Relaxed structures from a DFT study of the Si-terminated fluorite CoSi2(111) / C11b MoSi2(110) junction

They can include metastable forms and reference structures, such as a clean host or a free molecule. Learned potentials proposed many of the starting structures, and made any amorphous part.

The stack (16 Co, 15 Mo and 62 Si atoms), relaxed in r2SCAN under constraints:
93
Lattice="7.677 0 0 -3.8477 6.6431 0 0 0 36" pbc="T T F"
Si 1.924 1.104 6.5
Si 5.762 1.104 6.5
Si 0 4.425 6.5
Si 3.838 4.425 6.5
Co -1.919 3.319 7.224
Co 1.92 3.319 7.224
Co -3.842 6.64 7.224
Co -0.004 6.64 7.224
Si 0.001 2.212 7.949
Si 3.84 2.212 7.949
Si -1.923 5.533 7.949
Si 1.916 5.533 7.949
Si -1.919 3.319 9.525
Si 1.919 3.319 9.525
Si -3.843 6.64 9.525
Si -0.004 6.64 9.525
Co 0.001 2.212 10.249
Co 3.839 2.212 10.249
Co -1.923 5.534 10.249
Co 1.915 5.534 10.249
Si 1.921 1.105 10.973
Si 5.759 1.105 10.973
Si -0.003 4.427 10.973
Si 3.835 4.427 10.973
Si 0.001 2.209 12.521
Si 3.836 2.204 12.523
Si -1.92 5.538 12.523
Si 1.911 5.534 12.482
Co 5.762 1.064 13.311
Co 0.031 4.442 13.31
Co 3.801 4.445 13.307
Co 1.919 1.105 13.455
Si -1.922 3.319 13.852
Si 1.919 3.322 13.936
Si 3.83 6.636 13.939
Si -0.004 6.637 13.974
Si 5.769 1.064 15.525
Si 0.031 4.431 15.524
Si 3.83 4.425 15.521
Si 1.921 1.1 15.762
Co -1.904 3.304 16.066
Si 1.917 5.525 16.606
Co 3.808 0.01 16.848
Si -0.138 2.285 16.929
Si 4.009 2.3 16.925
Co 1.941 3.276 16.9
Si -1.92 5.335 16.925
Co -3.802 6.631 16.896
Mo 1.943 1.084 18.863
Si 4.514 1.054 18.944
Mo -1.91 3.306 18.899
Si -0.589 5.519 18.945
Si 7.016 1.072 18.965
Si 0.649 3.345 18.966
Si 3.195 3.324 18.968
Mo 1.924 5.521 19.003
Si 4.462 5.522 18.969
Si 1.296 0.005 21.179
Mo -0.002 2.207 21.178
Si 2.554 2.186 21.179
Si 5.125 2.217 21.2
Si -1.289 4.408 21.201
Si 1.293 4.413 21.237
Mo 3.851 4.411 21.205
Mo -0.003 6.632 21.183
Si 2.567 6.623 21.237
Si -0.625 1.107 23.496
Mo 1.927 1.096 23.469
Si 4.48 1.086 23.489
Mo -1.911 3.308 23.472
Si 0.638 3.298 23.496
Si 3.21 3.316 23.49
Si -0.633 5.534 23.489
Mo 1.92 5.525 23.477
Si 4.478 5.516 23.49
Mo 0.007 2.203 25.762
Si 2.561 2.194 25.762
Si 5.13 2.212 25.762
Si -1.281 4.408 25.762
Si 1.289 4.426 25.762
Mo 3.843 4.417 25.762
Si -2.553 6.641 25.762
Mo 0.001 6.632 25.762
Si 2.555 6.623 25.762
Si -0.626 1.105 28.041
Mo 1.928 1.096 28.041
Si 4.482 1.087 28.041
Mo -1.914 3.31 28.041
Si 0.64 3.301 28.041
Si 3.21 3.319 28.041
Si -0.632 5.533 28.041
Mo 1.922 5.524 28.041
Si 4.476 5.515 28.041

The stack (15 Co, 15 Mo and 60 Si atoms), relaxed in r2SCAN under constraints:
90
Lattice="7.677 0 0 -3.8477 6.6431 0 0 0 36" pbc="T T F"
Si 1.924 1.104 6.5
Si 5.762 1.104 6.5
Si 0 4.425 6.5
Si 3.838 4.425 6.5
Co -1.919 3.319 7.224
Co 1.92 3.319 7.224
Co -3.842 6.64 7.224
Co -0.004 6.64 7.224
Si 0.001 2.212 7.949
Si 3.84 2.212 7.949
Si -1.923 5.533 7.949
Si 1.916 5.533 7.949
Si -1.919 3.319 9.525
Si 1.919 3.319 9.525
Si -3.843 6.64 9.525
Si -0.004 6.64 9.525
Co 0.001 2.212 10.249
Co 3.839 2.212 10.249
Co -1.923 5.534 10.249
Co 1.915 5.534 10.249
Si 1.921 1.105 10.973
Si 5.759 1.105 10.973
Si -0.003 4.427 10.973
Si 3.835 4.427 10.973
Si -0.011 2.171 12.532
Si -1.921 5.554 12.544
Si 1.91 5.553 12.541
Si 3.835 2.225 12.558
Co 0 4.371 13.204
Co 1.927 1.12 13.324
Co 5.737 1.111 13.331
Co 3.836 4.461 13.287
Si 0.001 0.002 14.042
Si 1.972 3.346 13.978
Si 5.711 3.346 13.975
Si -0.011 6.563 13.991
Si 0.015 4.15 15.377
Si 1.614 1.401 15.584
Si 6.07 1.404 15.585
Si 3.847 4.441 15.601
Co -1.862 3.532 16.347
Co 1.89 3.52 16.382
Si -1.407 5.909 16.409
Si 1.44 5.895 16.426
Co -3.837 6.635 16.444
Si 2.637 2.202 18.112
Si 5.11 2.241 18.15
Mo -0.007 2.253 18.304
Mo 3.863 4.461 18.288
Mo 3.855 0.002 18.449
Si 1.283 0.058 18.424
Si 6.39 0.102 18.426
Si -1.255 4.427 18.4
Si 1.254 4.432 18.412
Si 3.2 3.355 20.515
Mo 1.925 1.145 20.623
Si -0.614 1.164 20.592
Si 4.479 1.154 20.605
Si 0.641 3.324 20.588
Mo -1.921 3.35 20.604
Si -3.213 5.551 20.586
Si -0.638 5.576 20.624
Mo 1.923 5.566 20.612
Si 1.293 0.042 22.864
Mo 3.85 0.033 22.888
Si 6.403 0.027 22.877
Si 2.564 2.246 22.869
Mo 0.001 2.251 22.889
Si 5.124 2.256 22.875
Si -1.286 4.452 22.868
Si 1.286 4.467 22.874
Mo 3.84 4.461 22.886
Mo 1.925 1.141 25.154
Si 4.479 1.132 25.154
Si -0.629 1.15 25.154
Si 0.637 3.347 25.154
Mo -1.916 3.356 25.154
Si 3.207 3.365 25.154
Si -3.204 5.561 25.154
Si -0.635 5.579 25.154
Mo 1.919 5.57 25.154
Si 1.292 0.043 27.433
Mo 3.846 0.034 27.433
Si 6.4 0.025 27.433
Mo 0.004 2.248 27.433
Si 2.558 2.239 27.433
Si 5.128 2.257 27.433
Si -1.283 4.454 27.433
Si 1.286 4.472 27.433
Mo 3.84 4.463 27.433

The stack (15 Co, 15 Mo and 60 Si atoms), relaxed in r2SCAN under constraints:
90
Lattice="7.677 0 0 -3.8477 6.6431 0 0 0 36" pbc="T T F"
Si 1.924 1.104 6.5
Si 5.762 1.104 6.5
Si 0 4.425 6.5
Si 3.838 4.425 6.5
Co -1.919 3.319 7.224
Co 1.92 3.319 7.224
Co -3.842 6.64 7.224
Co -0.004 6.64 7.224
Si 0.001 2.212 7.949
Si 3.84 2.212 7.949
Si -1.923 5.533 7.949
Si 1.916 5.533 7.949
Si -1.919 3.319 9.525
Si 1.919 3.319 9.525
Si -3.843 6.64 9.525
Si -0.004 6.64 9.525
Co 0.001 2.212 10.249
Co 3.839 2.212 10.249
Co -1.923 5.534 10.249
Co 1.915 5.534 10.249
Si 1.921 1.105 10.973
Si 5.759 1.105 10.973
Si -0.003 4.427 10.973
Si 3.835 4.427 10.973
Si 0.007 2.216 12.539
Si 1.916 5.527 12.539
Si -1.981 5.568 12.532
Si 3.838 2.214 12.557
Co -0.073 4.468 13.198
Co 1.929 1.127 13.338
Co 5.778 1.095 13.283
Co 3.823 4.411 13.336
Si 3.885 0.035 13.975
Si 7.674 0.002 14.03
Si 5.746 3.264 13.975
Si 1.833 3.37 13.992
Si -0.239 4.562 15.369
Si 2.032 0.665 15.586
Si 5.784 1.091 15.596
Si 4.271 4.552 15.585
Si 0.572 2.455 16.408
Co -1.704 3.248 16.378
Si 1.991 4.907 16.404
Co 0.165 6.488 16.378
Co -3.836 6.636 16.402
Si 3.229 1.14 18.119
Si 4.46 3.277 18.12
Mo 5.848 1.054 18.279
Mo -1.886 5.512 18.288
Si 0.739 1.037 18.413
Si -0.61 3.298 18.407
Mo 1.958 3.295 18.43
Si 0.671 5.517 18.406
Si 3.3 5.483 18.412
Si -2.496 4.392 20.524
Si -1.223 6.6 20.524
Si -1.248 2.166 20.569
Si 1.339 2.186 20.629
Mo 3.893 2.18 20.594
Mo 0.051 4.395 20.619
Si 2.608 4.387 20.628
Mo -3.792 6.61 20.612
Si 1.328 6.636 20.569
Si 3.259 1.079 22.844
Si 4.528 3.28 22.844
Si 0.694 1.064 22.877
Mo 5.817 1.071 22.88
Si -0.589 3.295 22.87
Mo 1.97 3.288 22.884
Mo -1.872 5.503 22.872
Si 0.682 5.5 22.87
Si 3.255 5.507 22.877
Si -1.231 2.171 25.146
Si 1.338 2.189 25.146
Mo 3.892 2.18 25.146
Si -2.503 4.404 25.146
Mo 0.051 4.395 25.146
Si 2.604 4.386 25.146
Mo -3.791 6.609 25.146
Si -1.237 6.6 25.146
Si 1.332 6.618 25.146
Si 0.69 1.064 27.425
Si 3.259 1.082 27.425
Mo 5.813 1.073 27.425
Si -0.582 3.296 27.425
Mo 1.971 3.287 27.425
Si 4.525 3.278 27.425
Mo -1.87 5.502 27.425
Si 0.684 5.493 27.425
Si 3.253 5.511 27.425

The stack (16 Co, 15 Mo and 62 Si atoms), relaxed in r2SCAN under constraints:
93
Lattice="7.677 0 0 -3.8477 6.6431 0 0 0 36" pbc="T T F"
Si 1.924 1.104 6.5
Si 5.762 1.104 6.5
Si 0 4.425 6.5
Si 3.838 4.425 6.5
Co -1.919 3.319 7.224
Co 1.92 3.319 7.224
Co -3.842 6.64 7.224
Co -0.004 6.64 7.224
Si 0.001 2.212 7.949
Si 3.84 2.212 7.949
Si -1.923 5.533 7.949
Si 1.916 5.533 7.949
Si -1.919 3.319 9.525
Si 1.919 3.319 9.525
Si -3.843 6.64 9.525
Si -0.004 6.64 9.525
Co 0.001 2.212 10.249
Co 3.839 2.212 10.249
Co -1.923 5.534 10.249
Co 1.915 5.534 10.249
Si 1.921 1.105 10.973
Si 5.759 1.105 10.973
Si -0.003 4.427 10.973
Si 3.835 4.427 10.973
Si -0.012 2.21 12.539
Si 3.823 2.218 12.524
Si 1.909 5.541 12.539
Si -1.92 5.529 12.558
Co 5.725 1.122 13.25
Co 1.926 1.138 13.306
Co 0.031 4.404 13.304
Co 3.807 4.401 13.306
Si 7.671 0 13.918
Si -1.914 3.333 14.003
Si 1.916 3.317 14.024
Si -0.017 6.623 14.002
Si 5.724 1.121 15.456
Si 1.931 1.138 15.566
Si 0.027 4.404 15.576
Si 3.809 4.395 15.566
Co -3.84 6.633 16.144
Co -1.876 3.329 16.349
Co 0.004 6.59 16.347
Si -1.993 5.569 16.84
Si -0.109 2.05 16.906
Si 3.865 2.192 16.856
Co 1.798 3.383 16.899
Si 1.996 5.702 16.906
Si 4.637 0.301 18.789
Si 5.886 2.47 18.789
Mo -0.488 4.699 18.847
Mo 7.251 0.239 18.977
Si 0.921 2.437 19.01
Si 2.176 4.614 19.009
Si 2.124 0.263 19.115
Si 4.66 4.663 19.115
Mo 3.394 2.462 19.213
Si -1.087 3.575 21.213
Si 0.186 5.783 21.213
Mo 5.332 1.346 21.275
Si 0.173 1.351 21.253
Si 2.763 1.353 21.332
Mo 1.44 3.589 21.264
Si 4.038 3.565 21.332
Mo -2.37 5.785 21.289
Si 2.742 5.807 21.253
Si 4.68 0.259 23.526
Si 0.827 2.476 23.544
Si 5.946 2.456 23.526
Mo -0.457 4.683 23.545
Si 2.096 4.678 23.544
Si 2.107 0.242 23.569
Mo 7.238 0.248 23.557
Mo 3.383 2.47 23.561
Si 4.671 4.69 23.569
Si 0.185 1.352 25.826
Si 2.754 1.37 25.826
Mo 5.308 1.361 25.826
Si -1.087 3.585 25.826
Mo 1.467 3.576 25.826
Si 4.02 3.567 25.826
Mo -2.375 5.79 25.826
Si 0.179 5.781 25.826
Si 2.748 5.799 25.826
Si 2.106 0.245 28.105
Si 4.675 0.263 28.105
Mo 7.229 0.254 28.105
Si 0.833 2.477 28.105
Mo 3.387 2.468 28.105
Si 5.941 2.459 28.105
Mo -0.454 4.683 28.105
Si 2.1 4.674 28.105
Si 4.669 4.692 28.105

The stack (16 Co, 15 Mo and 62 Si atoms), relaxed in r2SCAN under constraints:
93
Lattice="7.677 0 0 -3.8477 6.6431 0 0 0 36" pbc="T T F"
Si 1.924 1.104 6.5
Si 5.762 1.104 6.5
Si 0 4.425 6.5
Si 3.838 4.425 6.5
Co -1.919 3.319 7.224
Co 1.92 3.319 7.224
Co -3.842 6.64 7.224
Co -0.004 6.64 7.224
Si 0.001 2.212 7.949
Si 3.84 2.212 7.949
Si -1.923 5.533 7.949
Si 1.916 5.533 7.949
Si -1.919 3.319 9.525
Si 1.919 3.319 9.525
Si -3.843 6.64 9.525
Si -0.004 6.64 9.525
Co 0.001 2.212 10.249
Co 3.839 2.212 10.249
Co -1.923 5.534 10.249
Co 1.915 5.534 10.249
Si 1.921 1.105 10.973
Si 5.759 1.105 10.973
Si -0.003 4.427 10.973
Si 3.835 4.427 10.973
Si 1.917 5.538 12.548
Si -0.013 2.21 12.554
Si 3.823 2.208 12.56
Si -1.935 5.532 12.554
Co 1.894 1.094 13.282
Co 5.757 1.09 13.283
Co 0.007 4.436 13.261
Co 3.823 4.438 13.281
Si 3.828 0.005 14.006
Si 1.92 3.31 14.004
Si 5.751 3.316 13.959
Si 3.827 6.64 14.064
Si 5.767 1.081 15.545
Si 0.009 4.438 15.492
Si 3.825 4.44 15.542
Si 1.883 1.092 15.552
Co 5.742 3.297 16.223
Co 1.896 3.286 16.347
Co -0.074 6.642 16.351
Co -3.837 6.642 16.491
Si 3.863 2.226 16.792
Si 1.887 5.533 16.838
Si -0.061 2.325 16.885
Si -1.88 5.398 16.882
Si 1.377 3.786 18.708
Si 0.102 5.992 18.722
Mo 2.693 1.59 18.938
Mo -1.229 3.77 19.015
Si 0.075 1.501 19.081
Si 5.229 1.555 19.087
Si 3.92 3.803 19.088
Si -2.552 6.02 19.059
Mo 2.652 5.997 19.145
Si 3.28 2.653 21.244
Si -0.548 4.886 21.209
Si 2.036 0.474 21.274
Mo 4.564 0.46 21.299
Si 7.122 0.461 21.331
Mo 0.732 2.675 21.272
Si 5.85 2.696 21.274
Si 1.997 4.879 21.268
Mo 4.575 4.894 21.314
Si 0.1 1.581 23.546
Si 5.202 1.557 23.541
Si 1.362 3.775 23.548
Si 0.089 5.997 23.548
Mo 2.648 1.568 23.568
Mo -1.188 3.78 23.566
Si 3.93 3.786 23.555
Si -2.474 5.988 23.56
Mo 2.643 5.993 23.574
Si 7.125 0.45 25.835
Si 2.017 0.468 25.835
Mo 4.571 0.459 25.835
Mo 0.73 2.673 25.835
Si 3.284 2.664 25.835
Si 5.853 2.682 25.835
Si -0.558 4.878 25.835
Si 2.011 4.897 25.835
Mo 4.565 4.888 25.835
Si 0.097 1.575 28.114
Mo 2.65 1.566 28.114
Si 5.204 1.557 28.114
Mo -1.191 3.78 28.114
Si 1.363 3.771 28.114
Si 3.932 3.789 28.114
Si -2.479 5.986 28.114
Si 0.091 6.004 28.114
Mo 2.644 5.995 28.114

One of the parted halves (16 Co and 32 Si atoms), relaxed in r2SCAN with the first 24 atoms held:
48
Lattice="7.677 0 0 -3.8477 6.6431 0 0 0 36" pbc="T T F"
Si 1.924 1.104 6.5
Si 5.762 1.104 6.5
Si 0 4.425 6.5
Si 3.838 4.425 6.5
Co -1.919 3.319 7.224
Co 1.92 3.319 7.224
Co -3.842 6.64 7.224
Co -0.004 6.64 7.224
Si 0.001 2.212 7.949
Si 3.84 2.212 7.949
Si -1.923 5.533 7.949
Si 1.916 5.533 7.949
Si -1.919 3.319 9.525
Si 1.919 3.319 9.525
Si -3.843 6.64 9.525
Si -0.004 6.64 9.525
Co 0.001 2.212 10.249
Co 3.839 2.212 10.249
Co -1.923 5.534 10.249
Co 1.915 5.534 10.249
Si 1.921 1.105 10.973
Si 5.759 1.105 10.973
Si -0.003 4.427 10.973
Si 3.835 4.427 10.973
Si -0.009 2.218 12.566
Si 3.83 2.219 12.566
Si -1.933 5.541 12.566
Si 1.905 5.54 12.566
Co 1.912 1.112 13.263
Co 5.75 1.111 13.263
Co -0.013 4.433 13.263
Co 3.827 4.433 13.263
Si 3.834 0.003 13.99
Si 7.673 0.003 13.99
Si 1.911 3.325 13.99
Si 5.749 3.324 13.99
Si 1.914 1.11 15.568
Si 5.752 1.11 15.568
Si -0.01 4.432 15.568
Si 3.828 4.431 15.567
Co 3.835 0.002 16.262
Co 7.674 0.003 16.262
Co 1.911 3.324 16.261
Co 5.75 3.324 16.261
Si -0.007 2.217 16.856
Si 3.831 2.218 16.857
Si -1.932 5.538 16.857
Si 1.908 5.539 16.857

One of the parted halves (15 Mo and 30 Si atoms), relaxed in r2SCAN with the first 18 atoms held:
45
Lattice="7.677 0 0 -3.8477 6.6431 0 0 0 36" pbc="T T F"
Mo 1.925 1.141 25.154
Si 4.479 1.132 25.154
Si -0.629 1.15 25.154
Si 0.637 3.347 25.154
Mo -1.916 3.356 25.154
Si 3.207 3.365 25.154
Si -3.204 5.561 25.154
Si -0.635 5.579 25.154
Mo 1.919 5.57 25.154
Si 1.292 0.043 27.433
Mo 3.846 0.034 27.433
Si 6.4 0.025 27.433
Mo 0.004 2.248 27.433
Si 2.558 2.239 27.433
Si 5.128 2.257 27.433
Si -1.283 4.454 27.433
Si 1.286 4.472 27.433
Mo 3.84 4.463 27.433
Si 6.39 0.015 18.322
Si 1.295 0.055 18.323
Si 2.549 2.229 18.321
Si 5.131 2.27 18.321
Si -1.292 4.443 18.322
Si 1.29 4.484 18.321
Mo 3.842 0.034 18.408
Mo 0.001 2.248 18.409
Mo 3.836 4.464 18.408
Mo 1.923 1.142 20.622
Si 4.475 1.13 20.578
Si -0.63 1.153 20.579
Si 0.633 3.344 20.578
Mo -1.919 3.356 20.622
Si 3.206 3.368 20.578
Si -3.209 5.558 20.578
Si -0.636 5.582 20.579
Mo 1.917 5.57 20.622
Si 1.288 0.038 22.871
Mo 3.845 0.034 22.887
Si 6.402 0.031 22.872
Mo 0.003 2.249 22.887
Si 2.56 2.245 22.872
Si 5.123 2.252 22.871
Si -1.281 4.46 22.872
Si 1.282 4.467 22.871
Mo 3.839 4.463 22.887
